Relaxed structures: P-3m1 MgBe2N2(10-11) on Fm-3m NiO(100)

2 cells of MgBe2N2(10-11) on 2 of NiO(100), with [1-210] along [011]; the film is strained by +3.6% and +0.0% in the plane and −0.7% along its normal. The learned potential PET-MAD placed the film on the substrate, for up to three pairs of terminations. DFT then relaxed up to 6 Å on each side of the interface, with the rest of the substrate held and the rest of the film rigid, and the same atoms of each slab alone.

The interface (28 Be, 14 Mg, 28 N, 36 Ni and 36 O atoms), relaxed in r2SCAN+rVV10:
142
Lattice="2.9364 0 0 0 11.725 0 0 0 46.08" pbc="T T F"
O 1.466 1.442 6.569
Ni 2.934 2.907 6.584
O 1.465 4.373 6.569
Ni 2.934 5.839 6.581
O 1.466 7.304 6.569
Ni 2.934 8.77 6.584
O 1.465 10.235 6.569
Ni 2.934 11.701 6.581
Ni 1.465 1.441 8.68
O 2.933 2.906 8.701
Ni 1.466 4.372 8.68
O 2.934 5.838 8.698
Ni 1.465 7.304 8.68
O 2.933 8.769 8.701
Ni 1.466 10.235 8.68
O 2.934 11.7 8.698
O 1.467 1.441 10.801
Ni 2.935 2.906 10.783
O 1.467 4.372 10.801
Ni 2.935 5.838 10.782
O 1.467 7.303 10.801
Ni 2.935 8.769 10.783
O 1.467 10.234 10.801
Ni 2.935 11.7 10.782
Ni 1.468 1.44 12.892
O 0 2.906 12.892
Ni 1.468 4.371 12.892
O 0 5.837 12.892
Ni 1.468 7.303 12.892
O 0 8.768 12.892
Ni 1.468 10.234 12.892
O 0 11.699 12.892
O 1.468 1.445 14.967
Ni 0 2.911 14.967
O 1.468 4.376 14.967
Ni 0 5.842 14.967
O 1.468 7.308 14.967
Ni 0 8.773 14.967
O 1.468 10.239 14.967
Ni 0 11.704 14.967
Ni 1.468 1.45 17.041
O 0 2.916 17.041
Ni 1.468 4.381 17.041
O 0 5.847 17.041
Ni 1.468 7.313 17.041
O 0 8.778 17.041
Ni 1.468 10.244 17.041
O 0 11.71 17.041
O 1.456 1.454 19.134
Ni 2.933 2.914 19.14
O 1.476 4.378 19.138
Ni 0.018 5.849 19.132
O 1.482 7.316 19.134
Ni 0.005 8.777 19.14
O 1.462 10.24 19.137
Ni 2.92 11.711 19.132
Ni 1.4 1.455 21.227
O 2.925 2.91 21.249
Ni 1.518 4.378 21.22
O 0.084 5.859 21.207
Ni 1.54 7.318 21.227
O 0.016 8.773 21.249
Ni 1.422 10.241 21.22
O 2.857 11.722 21.207
O 1.211 1.431 23.338
O 1.701 4.441 23.277
Ni 0.274 5.842 23.292
O 1.732 7.293 23.338
O 1.242 10.304 23.277
Ni 2.67 11.705 23.292
Ni 2.745 2.821 23.412
Ni 0.198 8.684 23.412
Be 2.004 4.638 24.927
Be 0.941 10.5 24.927
N 0.562 5.47 25.413
N 2.383 11.333 25.413
Mg 0.907 1.324 25.452
Mg 2.038 7.186 25.452
N 2.196 3.03 25.645
N 0.749 8.893 25.645
Be 0.633 3.833 26.216
Be 2.312 9.696 26.216
Be 0.644 5.853 27.112
Be 2.301 11.716 27.112
N 0.802 0.795 27.644
N 2.143 6.657 27.644
Mg 2.203 2.486 27.781
Mg 0.742 8.349 27.781
N 0.696 4.204 27.922
N 2.249 10.066 27.922
Be 2.157 5.028 28.458
Be 0.789 10.89 28.458
Be 0.739 1.146 29.355
Be 2.207 7.009 29.355
N 2.206 1.971 29.892
N 0.738 7.834 29.892
Mg 0.739 3.682 30.037
Mg 2.207 9.544 30.037
N 2.207 5.393 30.178
N 0.739 11.255 30.178
Be 2.206 0.354 30.714
Be 0.738 6.217 30.714
Be 2.207 2.331 31.611
Be 0.739 8.194 31.611
N 0.738 3.156 32.148
N 2.206 9.019 32.148
Mg 2.207 4.867 32.293
Mg 0.739 10.729 32.293
N 2.207 0.716 32.434
N 0.739 6.578 32.434
Be 0.738 1.539 32.97
Be 2.206 7.402 32.97
Be 0.739 3.517 33.867
Be 2.207 9.379 33.867
N 2.206 4.341 34.404
N 0.738 10.204 34.404
Mg 2.207 0.19 34.549
Mg 0.739 6.052 34.549
N 0.739 1.901 34.691
N 2.207 7.763 34.691
Be 2.206 2.724 35.226
Be 0.738 8.587 35.226
Be 2.206 4.709 36.114
Be 0.738 10.572 36.114
N 0.737 5.528 36.63
N 2.205 11.39 36.63
Mg 0.738 1.379 36.786
Mg 2.206 7.241 36.786
N 2.205 3.081 36.94
N 0.737 8.944 36.94
Be 0.737 3.894 37.472
Be 2.205 9.756 37.472
Be 2.205 0.08 38.339
Be 0.737 5.943 38.339
N 0.736 0.811 38.884
N 2.204 6.674 38.884
Mg 2.206 2.488 39.111
Mg 0.738 8.35 39.111
N 0.735 4.257 39.201
N 2.203 10.119 39.201
Be 2.203 5.039 39.474
Be 0.735 10.902 39.474

The strained slab of P-3m1 MgBe2N2(10-11) alone (28 Be, 14 Mg and 28 N atoms), relaxed in r2SCAN+rVV10:
70
Lattice="2.9364 0 0 0 11.725 0 0 0 28" pbc="T T F"
Be 2.208 4.675 6.806
Be 0.74 10.538 6.806
N 0.739 5.458 7.075
N 2.208 11.32 7.074
Mg 0.739 1.372 7.177
Mg 2.207 7.234 7.177
N 2.208 3.045 7.394
N 0.739 8.907 7.394
Be 0.739 3.782 7.942
Be 2.208 9.645 7.942
Be 0.739 5.83 8.815
Be 2.208 11.693 8.815
N 0.739 0.783 9.34
N 2.208 6.645 9.34
Mg 2.208 2.481 9.501
Mg 0.74 8.343 9.501
N 0.739 4.2 9.645
N 2.208 10.063 9.645
Be 2.208 5.017 10.172
Be 0.74 10.88 10.172
Be 0.74 1.138 11.064
Be 2.208 7 11.064
N 2.207 1.963 11.601
N 0.739 7.825 11.601
Mg 0.74 3.673 11.745
Mg 2.208 9.536 11.745
N 2.208 5.385 11.887
N 0.74 11.247 11.887
Be 2.207 0.346 12.423
Be 0.739 6.208 12.423
Be 2.208 2.323 13.32
Be 0.74 8.185 13.32
N 0.739 3.148 13.857
N 2.207 9.01 13.857
Mg 2.208 4.858 14.002
Mg 0.74 10.721 14.002
N 2.208 0.707 14.143
N 0.74 6.57 14.143
Be 0.739 1.531 14.679
Be 2.207 7.393 14.679
Be 0.74 3.508 15.576
Be 2.208 9.37 15.576
N 2.207 4.333 16.113
N 0.739 10.195 16.113
Mg 2.208 0.181 16.258
Mg 0.74 6.043 16.258
N 0.74 1.892 16.399
N 2.208 7.755 16.399
Be 2.207 2.716 16.935
Be 0.739 8.578 16.935
Be 2.207 4.701 17.822
Be 0.739 10.563 17.822
N 0.738 5.519 18.339
N 2.206 11.382 18.339
Mg 0.739 1.37 18.495
Mg 2.207 7.232 18.495
N 2.206 3.073 18.649
N 0.738 8.935 18.649
Be 0.738 3.885 19.18
Be 2.206 9.748 19.18
Be 2.206 0.072 20.048
Be 0.738 5.934 20.048
N 0.737 0.803 20.593
N 2.205 6.665 20.593
Mg 2.207 2.479 20.82
Mg 0.739 8.342 20.82
N 0.736 4.248 20.909
N 2.204 10.111 20.909
Be 2.204 5.031 21.183
Be 0.736 10.893 21.183
